Relaxed structures from a DFT study of interstitial F in amorphous In-Ga-Zn oxide (In:Ga:Zn = 1:4:1)

They can include metastable forms and reference structures, such as a clean host or a free molecule. Learned potentials proposed many of the starting structures, and made any amorphous part.

A periodic cell (FGa48In12O102Zn12, charge -1), relaxed in r2SCAN:
175
Lattice="12.9534 0 0 0 12.9534 0 0 0 12.9534" pbc="T T T"
Zn 9.468 3.324 0.004
Ga 8.227 7.399 0.013
O 12.21 5.251 0.059
O 4.725 5.438 0.161
Ga 0.259 10.104 0.342
O 1.682 8.953 0.386
O 8.826 9.135 0.576
O 9.918 6.549 0.78
O 2.671 3.438 0.941
Ga 2.885 5.374 1.108
F 5.193 0.135 1.276
O 7.338 6.431 1.399
Zn 10.59 8.314 1.371
O 1.391 0.233 1.527
In 7.092 1.567 1.458
Zn 7.333 10.043 1.496
Ga 9.684 12.514 1.593
O 5.956 3.323 1.687
O 10.244 3.749 1.715
Zn 5.469 6.733 1.739
O 9.174 1.339 1.759
In 3.163 12.064 1.778
In 12.384 4.676 1.998
Zn 2.832 8.672 2
O 3.599 6.825 2.108
O 0.477 10.772 2.066
O 11.365 0.136 2.164
O 12.695 2.649 2.151
O 8.257 11.613 2.325
Ga 10.898 2.041 2.448
O 1.396 5.345 2.382
In 1.796 2.121 2.476
O 3.724 10.278 2.502
In 9.227 5.455 2.601
O 6.365 8.966 2.831
Ga 12.918 12.414 2.904
O 11.218 8.861 3.048
O 3.468 0.744 3.142
Zn 6.147 4.353 3.346
O 1.532 8.119 3.343
O 6.657 0.906 3.461
O 11.275 5.654 3.46
O 8.914 7.32 3.584
In 0.1 9.476 3.746
Ga 1.857 6.407 3.809
Ga 4.965 1.459 3.925
O 8.016 4.209 3.906
Ga 7.15 7.667 3.867
Zn 4.95 9.904 3.922
Ga 7.681 12.352 3.92
O 0.919 0.599 4.027
O 5.878 6.299 3.951
O 4.732 3.263 4.156
O 11.104 2.123 4.301
O 1.686 3.166 4.316
Ga 10.044 8.522 4.405
O 12.284 11.38 4.402
Zn 0.056 2.164 4.847
O 3.236 5.654 4.822
O 6.576 11.192 4.837
O 9.147 12.786 4.932
Zn 2.587 12.894 4.943
Ga 3.203 3.82 5.034
O 9.225 10.033 5.017
Ga 11.832 6.077 5.134
O 4.071 8.464 5.132
Ga 4.64 6.734 5.348
O 3.615 11.154 5.257
O 0.717 6.253 5.361
O 4.424 0.877 5.637
Ga 10.13 1.304 5.582
Ga 8.045 3.882 5.725
O 11.172 7.744 5.655
O 7.255 8.189 5.667
O 1.06 9.708 5.72
Ga 2.893 9.6 6.022
Ga 7.539 9.985 6.061
Ga 0.135 11.316 6.072
Ga 10.021 11.437 6.081
O 11.382 4.891 6.441
In 5.216 11.96 6.407
O 9.205 2.581 6.487
O 8.496 5.485 6.515
O 1.412 12.55 6.539
O 6.633 2.994 6.564
O 10.849 0.101 6.807
O 12.722 2.122 6.778
O 3.547 3.324 6.769
O 11.556 10.609 6.848
Ga 5.063 2.104 6.948
O 5.414 6.095 6.903
Ga 1.306 6.187 7.149
O 5.942 10.108 7.1
O 8.687 10.88 7.319
In 7.226 6.927 7.363
O 6.394 0.472 7.471
In 11.681 8.724 7.528
Ga 12.287 3.716 7.586
Ga 0.733 0.805 7.723
O 1.034 4.447 7.732
O 2.998 6.48 7.704
In 10.024 5.634 7.939
O 2.947 9.413 7.871
In 7.91 1.837 8.04
O 0.174 7.319 8.084
Ga 2.423 3.324 8.283
O 4.284 12.007 8.302
O 10.145 7.697 8.405
Ga 4.506 5.471 8.479
Ga 10.993 0.209 8.735
O 4.442 1.739 8.685
O 12.79 12.508 8.73
O 7.283 8.49 8.791
O 1.536 1.876 8.944
Ga 6.155 9.932 8.892
O 9.11 0.243 8.963
O 5.99 4.28 8.999
O 11.308 4.4 9.004
Zn 3.346 7.875 9.052
Ga 3.309 10.717 9.071
Ga 8.584 11.422 9.093
Ga 5.559 0.135 9.22
O 8.279 6.171 9.169
O 8.669 3.399 9.293
O 11.491 1.887 9.429
O 3.485 4.196 9.457
O 12.454 9.548 9.574
O 6.814 11.526 9.595
Ga 8.852 8.033 9.741
O 4.758 6.743 9.839
Ga 4.984 2.997 9.91
Ga 7.519 4.709 9.947
Ga 0.215 7.877 9.877
O 6.679 1.651 9.95
Ga 10.33 3.194 10.116
O 4.717 9.711 10.079
O 9.108 9.936 10.141
O 2.037 11.48 10.113
Ga 12.933 11.266 10.162
O 1.948 8.113 10.398
O 11.018 11.964 10.364
Zn 0.299 2.075 10.529
O 12.418 6.546 10.898
O 4.758 12.877 10.912
O 1.249 3.676 11.256
Ga 2.963 12.576 11.295
Ga 7.713 1.484 11.431
O 9.505 7.448 11.41
O 9.559 1.729 11.456
O 10.018 4.463 11.48
O 6.7 5.117 11.539
Ga 5.37 6.505 11.584
Ga 10.754 0.306 11.669
O 2.099 1.177 11.741
O 4.597 2.961 11.737
Ga 0.587 5.297 11.772
O 6.734 7.867 11.822
Ga 5.458 9.268 11.804
In 10.033 10.08 11.949
O 12.186 1.354 12.041
Ga 10.785 6.094 12.024
O 0.252 11.458 12.038
Ga 2.745 2.897 12.118
Ga 2.447 7.869 12.124
O 4.249 8.006 12.359
O 2.07 6.096 12.517
Ga 5.518 12.232 12.509
O 7.124 0.257 12.655
O 7.531 2.9 12.655
Zn 0.549 0.307 12.829
O 3.597 11.664 12.762
O 10.005 11.999 12.829
Ga 5.888 3.952 12.87
O 11.643 9.211 12.921
O 6.182 10.541 12.859

A periodic cell (FGa48In12O102Zn12, charge -1), relaxed in HSE06:
175
Lattice="12.9534 0 0 0 12.9534 0 0 0 12.9534" pbc="T T T"
Zn 9.472 3.314 0.009
Ga 8.224 7.394 0.019
O 12.218 5.284 0.082
O 4.726 5.438 0.16
Ga 0.247 10.101 0.326
O 1.668 8.951 0.37
O 8.819 9.134 0.573
O 9.913 6.55 0.789
O 2.667 3.436 0.945
Ga 2.876 5.375 1.112
F 5.218 0.091 1.306
O 7.337 6.44 1.404
Zn 10.59 8.318 1.373
O 1.397 0.231 1.525
In 7.1 1.575 1.457
Zn 7.333 10.055 1.5
Ga 9.688 12.53 1.59
O 5.966 3.32 1.677
O 10.242 3.753 1.727
Zn 5.462 6.731 1.73
O 9.175 1.349 1.754
In 3.174 12.079 1.779
In 12.387 4.678 2.003
Zn 2.809 8.675 1.994
O 0.445 10.773 2.046
O 3.591 6.826 2.098
O 11.361 0.148 2.173
O 12.694 2.66 2.17
O 8.274 11.622 2.331
O 1.393 5.344 2.387
In 1.791 2.113 2.474
Ga 10.898 2.05 2.462
O 3.684 10.291 2.516
In 9.241 5.46 2.615
O 6.373 8.983 2.849
Ga 12.917 12.415 2.895
O 3.474 0.751 3.137
O 11.229 8.834 3.062
Zn 6.163 4.346 3.347
O 1.513 8.111 3.335
O 6.666 0.91 3.454
O 11.282 5.649 3.463
O 8.912 7.32 3.591
In 0.105 9.485 3.726
Ga 1.853 6.408 3.809
Ga 4.973 1.455 3.921
O 8.025 4.225 3.921
Ga 7.149 7.671 3.871
Zn 4.934 9.902 3.917
Ga 7.692 12.361 3.923
O 0.927 0.589 4.016
O 5.876 6.307 3.95
O 4.745 3.258 4.156
O 11.1 2.112 4.31
O 1.702 3.15 4.306
Ga 10.046 8.517 4.411
O 12.301 11.374 4.388
Zn 0.061 2.151 4.841
O 3.235 5.652 4.816
O 6.596 11.208 4.85
O 9.154 12.781 4.943
Ga 3.212 3.816 5.019
O 9.239 10.031 5.024
Zn 2.6 12.897 4.952
Ga 11.832 6.086 5.132
O 4.068 8.463 5.136
Ga 4.637 6.733 5.343
O 3.636 11.158 5.275
O 0.714 6.257 5.361
O 4.447 0.87 5.632
Ga 10.131 1.295 5.593
Ga 8.045 3.877 5.736
O 11.154 7.735 5.671
O 7.271 8.191 5.67
O 1.084 9.72 5.692
Ga 2.905 9.607 6.027
Ga 7.553 9.989 6.058
Ga 0.146 11.308 6.054
Ga 10.028 11.432 6.09
O 11.374 4.903 6.434
In 5.236 11.96 6.412
O 9.19 2.563 6.489
O 8.484 5.479 6.53
O 1.395 12.56 6.532
O 6.633 2.995 6.578
O 10.854 0.093 6.813
O 12.714 2.127 6.776
O 3.535 3.304 6.752
O 11.574 10.595 6.829
Ga 5.064 2.101 6.947
O 5.405 6.125 6.913
Ga 1.294 6.19 7.148
O 5.965 10.114 7.102
O 8.709 10.86 7.328
In 7.223 6.932 7.359
O 6.401 0.474 7.474
In 11.67 8.725 7.534
Ga 12.275 3.724 7.568
Ga 0.72 0.807 7.721
O 1.019 4.452 7.723
O 2.984 6.473 7.704
In 10.021 5.648 7.926
O 2.961 9.422 7.872
In 7.906 1.834 8.048
O 0.168 7.328 8.081
Ga 2.411 3.33 8.259
O 4.306 12 8.301
O 10.156 7.69 8.423
Ga 4.497 5.479 8.483
Ga 10.992 0.217 8.74
O 4.45 1.734 8.68
O 12.791 12.518 8.741
O 7.29 8.481 8.795
O 9.111 0.239 8.95
O 1.527 1.888 8.927
Ga 6.172 9.932 8.889
O 5.971 4.285 8.998
O 11.274 4.388 8.973
Zn 3.323 7.869 9.048
Ga 3.329 10.719 9.074
Ga 8.598 11.417 9.095
Ga 5.571 0.134 9.22
O 8.277 6.166 9.156
O 8.647 3.385 9.317
O 11.483 1.889 9.443
O 3.475 4.19 9.431
O 12.462 9.546 9.566
O 6.832 11.521 9.588
Ga 8.855 8.025 9.747
O 4.738 6.74 9.847
Ga 4.968 3 9.9
Ga 7.502 4.713 9.931
Ga 0.203 7.871 9.876
O 6.676 1.646 9.953
Ga 10.318 3.195 10.111
O 4.737 9.715 10.076
O 2.057 11.481 10.111
O 9.115 9.931 10.157
Ga 12.93 11.263 10.153
O 1.932 8.097 10.401
O 11.013 11.97 10.356
Zn 0.3 2.08 10.531
O 12.413 6.539 10.901
O 4.769 12.863 10.909
O 1.243 3.683 11.274
Ga 2.976 12.582 11.285
Ga 7.708 1.494 11.433
O 9.484 7.416 11.414
O 9.552 1.718 11.457
O 10.061 4.442 11.494
O 6.686 5.111 11.525
Ga 5.364 6.502 11.583
Ga 10.756 0.309 11.66
O 2.109 1.178 11.734
O 4.584 2.974 11.726
Ga 0.581 5.301 11.785
O 6.723 7.86 11.835
Ga 5.46 9.262 11.799
O 12.194 1.336 12.04
Ga 10.78 6.087 12.036
In 10.008 10.094 11.969
O 0.257 11.447 12.02
Ga 2.738 2.899 12.124
Ga 2.444 7.865 12.121
O 4.242 8.011 12.349
O 2.065 6.098 12.523
Ga 5.519 12.231 12.514
O 7.108 0.279 12.663
O 7.531 2.906 12.653
Zn 0.567 0.289 12.815
O 3.6 11.699 12.769
O 10.009 12.008 12.83
Ga 5.884 3.951 12.861
O 11.622 9.226 12.915
O 6.175 10.539 12.851
